Relaxed structures from a DFT study of these cases:
- solid Mo(C11H19N2)O2Cl (C11H19N2 has SMILES CC(C)(C)c1cc(C(C)(C)C)[n-]n1); molecular crystal, 4 formula units per primitive cell
- gaseous Mo(C11H19N2)O2Cl (C11H19N2 has SMILES CC(C)(C)c1cc(C(C)(C)C)[n-]n1); 4 formula units per primitive cell

They can include metastable forms, forms that only their symmetry keeps from distorting, and reference structures, such as a clean host or a free molecule. Many lattices were held, and may come from another functional.

The crystal (Mo(C11H19N2)O2Cl), relaxed in rev-vdW-DF2 with the lattice free:
{"group": "Cc", "cell": {"a": 15.218, "b": 10.215, "c": 19.596, "beta": 107.54}, "sites": [["C", "4a", 0.0003, 0.1907, 0.2433], ["C", "4a", 0.0266, 0.2602, 0.3166], ["C", "4a", 0.0427, 0.4033, 0.3058], ["C", "4a", 0.0699, 0.1999, 0.7016], ["C", "4a", 0.0919, 0.3993, 0.7781], ["C", "4a", 0.1066, 0.4647, 0.2771], ["C", "4a", 0.116, 0.1993, 0.3659], ["C", "4a", 0.1406, 0.2853, 0.7563], ["C", "4a", 0.1862, 0.2018, 0.8233], ["C", "4a", 0.2017, 0.0167, 0.5833], ["C", "4a", 0.2137, 0.3366, 0.7235], ["C", "4a", 0.2839, 0.4921, 0.9613], ["C", "4a", 0.2878, 0.086, 0.006], ["C", "4a", 0.2972, 0.0046, 0.0741], ["C", "4a", 0.2996, 0.2503, 0.5513], ["C", "4a", 0.3396, 0.1254, 0.5666], ["C", "4a", 0.3431, 0.4505, 0.0938], ["C", "4a", 0.3601, 0.0751, 0.1402], ["C", "4a", 0.3633, 0.4806, 0.5301], ["C", "4a", 0.369, 0.3358, 0.5449], ["C", "4a", 0.4486, 0.2556, 0.8506], ["C", "4a", 0.4544, 0.4685, 0.0219], ["Cl", "4a", 0.0661, 0.4322, 0.5278], ["Cl", "4a", 0.399, 0.3599, 0.3229], ["H", "4a", 0.0116, 0.0148, 0.5711], ["H", "4a", 0.0134, 0.1701, 0.7226], ["H", "4a", 0.0401, 0.2521, 0.6507], ["H", "4a", 0.055, 0.201, 0.2174], ["H", "4a", 0.1039, 0.1104, 0.6907], ["H", "4a", 0.1045, 0.0946, 0.3743], ["H", "4a", 0.1349, 0.1693, 0.8491], ["H", "4a", 0.1375, 0.2482, 0.4184], ["H", "4a", 0.154, 0.0626, 0.5355], ["H", "4a", 0.1571, 0.4154, 0.2568], ["H", "4a", 0.1725, 0.0782, 0.0919], ["H", "4a", 0.1729, 0.2063, 0.3421], ["H", "4a", 0.1822, 0.3955, 0.6752], ["H", "4a", 0.206, 0.0793, 0.6299], ["H", "4a", 0.2174, 0.4728, 0.4657], ["H", "4a", 0.2187, 0.1147, 0.808], ["H", "4a", 0.2285, 0.2765, 0.5454], ["H", "4a", 0.2396, 0.258, 0.8629], ["H", "4a", 0.2475, 0.0324, 0.9579], ["H", "4a", 0.25, 0.2537, 0.708], ["H", "4a", 0.2515, 0.1782, 0.0085], ["H", "4a", 0.2655, 0.3973, 0.7619], ["H", "4a", 0.2774, 0.484, 0.1005], ["H", "4a", 0.2779, 0.3858, 0.9517], ["H", "4a", 0.2963, 0.4604, 0.4145], ["H", "4a", 0.3279, 0.1673, 0.1496], ["H", "4a", 0.3385, 0.3441, 0.0847], ["H", "4a", 0.356, 0.108, 0.9998], ["H", "4a", 0.3712, 0.0127, 0.1879], ["H", "4a", 0.3838, 0.2129, 0.8165], ["H", "4a", 0.3982, 0.4697, 0.144], ["H", "4a", 0.4276, 0.0968, 0.1331], ["H", "4a", 0.436, 0.2689, 0.7069], ["H", "4a", 0.4366, 0.3603, 0.8578], ["H", "4a", 0.4492, 0.3622, 0.0114], ["H", "4a", 0.466, 0.2079, 0.9035], ["H", "4a", 0.4714, 0.4832, 0.4772], ["H", "4a", 0.4899, 0.4145, 0.7508], ["Mo", "4a", 0.0525, 0.3448, 0.0437], ["Mo", "4a", 0.4058, 0.1377, 0.3414], ["N", "4a", 0.0224, 0.3806, 0.8066], ["N", "4a", 0.4299, 0.1371, 0.5732], ["N", "4a", 0.4474, 0.2647, 0.5591], ["N", "4a", 0.4933, 0.0002, 0.3235], ["O", "4a", 0.0824, 0.2654, 0.9768], ["O", "4a", 0.1397, 0.3166, 0.1204], ["O", "4a", 0.301, 0.0835, 0.29], ["O", "4a", 0.411, 0.1128, 0.4294]]}

A free molecule (11 C, 1 Cl, 19 H, 1 Mo, 2 N and 2 O atoms), relaxed in rev-vdW-DF2:
36
pbc="F F F"
H 0.856 -1.803 -0.126
H -2.026 0.435 3.048
H -3.01 -1.033 3.273
H -3.212 -0.042 1.806
H -2.797 -2.13 0.371
H -2.619 -3.092 1.864
H -1.334 -3.116 0.63
H 0.374 -2.43 2.418
H -0.925 -2.411 3.637
H 0.097 -0.967 3.399
H 3.237 1.361 -0.494
H 2.191 2.587 -1.261
H 3.493 1.811 -2.203
H 1.795 1.129 -3.979
H 0.497 1.906 -3.034
H 0.342 0.197 -3.524
H 3.061 -1.1 -1.22
H 3.292 -0.604 -2.914
H 1.872 -1.578 -2.465
O -3.088 2.711 -0.074
O -1.249 3.451 1.851
Cl -0.558 4.365 -1.144
C 0.39 -0.825 -0.056
C -0.662 -0.466 0.811
C 0.722 0.314 -0.81
N -0.927 0.83 0.567
N -0.098 1.308 -0.409
C -2.475 -0.425 2.528
C -2.078 -2.476 1.129
C -0.401 -1.802 2.883
C 2.727 1.641 -1.43
C 1.051 0.968 -3.183
C 2.537 -0.767 -2.13
C -1.406 -1.283 1.836
C 1.758 0.532 -1.884
Mo -1.428 2.802 0.288

A free molecule (11 C, 1 Cl, 19 H, 1 Mo, 2 N and 2 O atoms), relaxed in rev-vdW-DF2:
36
pbc="F F F"
H -1.632 0.261 -1.17
H 0.407 2.773 2.272
H -1.12 3.692 2.347
H -0.292 3.458 0.783
H -3.262 1.111 0.627
H -2.46 2.486 -0.185
H -3.252 2.718 1.391
H -2.243 0.112 2.759
H -2.261 1.735 3.503
H -0.745 0.797 3.439
H -0.073 -3.397 -1.04
H 1.671 -3.103 -0.803
H 1.071 -3.686 -2.379
H 2.215 -1.725 -3.538
H 2.814 -1.145 -1.96
H 1.878 -0.051 -3.016
H -0.626 -0.485 -3.404
H -1.428 -1.86 -2.592
H -0.249 -2.154 -3.892
O 3.279 1.152 2.15
O 2.039 -0.973 3.405
Cl 4.046 -1.753 1.028
C -0.758 0.121 -0.543
C -0.528 0.725 0.706
C 0.355 -0.696 -0.828
N 0.671 0.275 1.129
N 1.207 -0.58 0.209
C -0.536 2.98 1.744
C -2.655 2.015 0.791
C -1.666 1.041 2.889
C 0.844 -3.029 -1.525
C 1.974 -1.092 -2.669
C -0.48 -1.51 -3.03
C -1.349 1.688 1.526
C 0.666 -1.577 -2.012
Mo 2.475 -0.326 1.893
